Relaxed crystal structures

La5V2O12 (C2), relaxed in r2SCAN+U:
{"group": "C2", "cell": {"a": 12.691, "b": 6.089, "c": 7.765, "beta": 107.44}, "sites": [["La", "2a", 0, 0, 0], ["La", "4c", 0.1879, 0.4975, 0.8554], ["La", "4c", 0.1917, 0.4996, 0.3353], ["V", "2b", 0, 0.2006, 0.5], ["V", "2b", 0, 0.7275, 0.5], ["O", "4c", 0.0015, 0.0182, 0.672], ["O", "4c", 0.0013, 0.5022, 0.3333], ["O", "4c", 0.1501, 0.2599, 0.5727], ["O", "4c", 0.1507, 0.7477, 0.5731], ["O", "4c", 0.1552, 0.7503, 0.0808], ["O", "4c", 0.1556, 0.2483, 0.0815]]}

BaLaV2O6 (I-4m2), relaxed in r2SCAN+U:
{"group": "I-4m2", "cell": {"a": 5.576, "c": 7.802}, "sites": [["Ba", "2a", 0, 0, 0], ["La", "2b", 0, 0, 0.5], ["V", "2c", 0, 0.5, 0.25], ["V", "2d", 0, 0.5, 0.75], ["O", "4f", 0, 0.5, 0.0099], ["O", "8h", 0.2507, 0.7507, 0.25]]}

BaLaV2O6 (P4/nmm), relaxed in r2SCAN+U:
{"group": "P4/nmm", "origin": 2, "cell": {"a": 5.585, "c": 7.797}, "sites": [["La", "2a", 0.75, 0.25, 0], ["Ba", "2b", 0.75, 0.25, 0.5], ["V", "2c", 0.25, 0.25, 0.2484], ["V", "2c", 0.25, 0.25, 0.7532], ["O", "2c", 0.25, 0.25, 0.0074], ["O", "2c", 0.25, 0.25, 0.4851], ["O", "8j", 0.5008, 0.5008, 0.2323]]}

BaLaV2O6 (P4/nmm), relaxed in HSE06:
{"group": "P4/nmm", "origin": 2, "cell": {"a": 5.565, "c": 7.788}, "sites": [["La", "2a", 0.75, 0.25, 0], ["Ba", "2b", 0.75, 0.25, 0.5], ["V", "2c", 0.25, 0.25, 0.2479], ["V", "2c", 0.25, 0.25, 0.7538], ["O", "2c", 0.25, 0.25, 0.0087], ["O", "2c", 0.25, 0.25, 0.4815], ["O", "8j", 0.5, 0.5, 0.2317]]}

RaLaV2O6 (P4/nmm), relaxed in r2SCAN+U:
{"group": "P4/nmm", "origin": 2, "cell": {"a": 5.629, "c": 7.866}, "sites": [["La", "2a", 0.75, 0.25, 0], ["Ra", "2b", 0.75, 0.25, 0.5], ["V", "2c", 0.25, 0.25, 0.2441], ["V", "2c", 0.25, 0.25, 0.757], ["O", "2c", 0.25, 0.25, 0.0077], ["O", "2c", 0.25, 0.25, 0.4802], ["O", "8j", 0.501, 0.501, 0.2272]]}

BaLaV2O6 (P42/mmc), relaxed in r2SCAN+U:
{"group": "P4_2/mmc", "cell": {"a": 5.598, "c": 7.748}, "sites": [["La", "2e", 0, 0, 0.25], ["Ba", "2f", 0.5, 0.5, 0.25], ["V", "2c", 0, 0.5, 0], ["V", "2d", 0, 0.5, 0.5], ["O", "4i", 0, 0.5, 0.24], ["O", "8q", 0.2394, 0.2376, 0]]}

BaLaV2O6 (P42/mmc), relaxed in r2SCAN+U:
{"group": "P4_2/mmc", "cell": {"a": 5.591, "c": 15.533}, "sites": [["La", "4i", 0, 0.5, 0.1235], ["Ba", "4i", 0, 0.5, 0.3753], ["V", "2a", 0, 0, 0], ["V", "2b", 0.5, 0.5, 0], ["V", "2e", 0, 0, 0.25], ["V", "2f", 0.5, 0.5, 0.25], ["O", "4g", 0, 0, 0.1198], ["O", "4h", 0.5, 0.5, 0.1298], ["O", "8q", 0.2373, 0.2643, 0], ["O", "8n", 0.2492, 0.2492, 0.25]]}

BaLaV2O6 (P2), relaxed in r2SCAN+U:
{"group": "P2", "cell": {"a": 7.83, "b": 7.881, "c": 7.873, "beta": 90.08}, "sites": [["Ba", "1a", 0, 0, 0], ["Ba", "1a", 0, 0.4966, 0], ["Ba", "1b", 0, 0.4968, 0.5], ["Ba", "1d", 0.5, 0.9961, 0.5], ["La", "1b", 0, 0.9948, 0.5], ["La", "1c", 0.5, 0.4964, 0], ["La", "1c", 0.5, 0.9992, 0], ["La", "1d", 0.5, 0.4908, 0.5], ["V", "2e", 0.2508, 0.2464, 0.7496], ["V", "2e", 0.2509, 0.7482, 0.2509], ["V", "2e", 0.252, 0.2467, 0.2507], ["V", "2e", 0.2522, 0.7476, 0.749], ["O", "2e", 0.0125, 0.2368, 0.7425], ["O", "2e", 0.0129, 0.7536, 0.2404], ["O", "2e", 0.2298, 0.7638, 0.5017], ["O", "2e", 0.2535, 0.2415, 0.4994], ["O", "2e", 0.2601, 0.4986, 0.742], ["O", "2e", 0.2601, 0.9972, 0.2394], ["O", "2e", 0.26, 0.9968, 0.7614], ["O", "2e", 0.2616, 0.497, 0.2579], ["O", "2e", 0.2625, 0.255, 0.0001], ["O", "2e", 0.2834, 0.7408, 0.9998], ["O", "2e", 0.4912, 0.2555, 0.7539], ["O", "2e", 0.4911, 0.736, 0.2689]]}

KLaV2O6 (C2), relaxed in r2SCAN+U:
{"group": "C2", "cell": {"a": 7.62, "b": 7.658, "c": 5.47, "beta": 134.15}, "sites": [["K", "2a", 0, 0, 0], ["La", "2a", 0, 0.4981, 0], ["V", "2b", 0, 0.254, 0.5], ["V", "2b", 0, 0.7526, 0.5], ["O", "2b", 0, 0.5073, 0.5], ["O", "2b", 0, 0.9905, 0.5], ["O", "4c", 0.229, 0.2583, 0.9998], ["O", "4c", 0.2393, 0.7424, 0.4617]]}
